Relaxed crystal structures

AlSiS3 (C2/m), relaxed in r2SCAN:
{"group": "C2/m", "cell": {"a": 5.953, "b": 10.316, "c": 6.861, "beta": 107.74}, "sites": [["Al", "4g", 0, 0.1674, 0], ["Si", "4i", 0.4395, 0, 0.831], ["S", "4i", 0.2314, 0, 0.2351], ["S", "8j", 0.259, 0.324, 0.2339]]}

CrBS3 (R-3c), relaxed in r2SCAN+rVV10:
{"group": "R-3c", "cell": {"a": 5.67, "c": 17.246}, "sites": [["Cr", "6b", 0, 0, 0], ["B", "6a", 0, 0, 0.25], ["S", "18e", 0.3185, 0, 0.25]]}

CrSiS3 (C2/m), relaxed in r2SCAN+rVV10:
{"group": "C2/m", "cell": {"a": 5.893, "b": 10.201, "c": 6.613, "beta": 108.1}, "sites": [["Cr", "4g", 0, 0.1672, 0], ["Si", "4i", 0.4375, 0, 0.8242], ["S", "4i", 0.2322, 0, 0.2472], ["S", "8j", 0.2635, 0.3222, 0.2455]]}

CrSiS3 (P-1), relaxed in r2SCAN+rVV10:
{"group": "P-1", "cell": {"a": 6.015, "b": 7.739, "c": 8.455, "alpha": 86.19, "beta": 78.36, "gamma": 81.44}, "sites": [["Cr", "2i", 0.2391, 0.0974, 0.3873], ["Cr", "2i", 0.2499, 0.73, 0.7771], ["Si", "2i", 0.2046, 0.6114, 0.2827], ["Si", "2i", 0.2902, 0.2098, 0.8881], ["S", "2i", 0.1052, 0.4429, 0.7897], ["S", "2i", 0.1197, 0.1255, 0.1116], ["S", "2i", 0.143, 0.8006, 0.4644], ["S", "2i", 0.3625, 0.021, 0.706], ["S", "2i", 0.3722, 0.3805, 0.3756], ["S", "2i", 0.4044, 0.7069, 0.0642]]}

CrSiS3 (P-31m), relaxed in r2SCAN+rVV10:
{"group": "P-31m", "cell": {"a": 5.886, "c": 6.399}, "sites": [["Cr", "2c", "1/3", "2/3", 0], ["Si", "2e", 0, 0, 0.1719], ["S", "6k", 0.3547, 0, 0.2427]]}
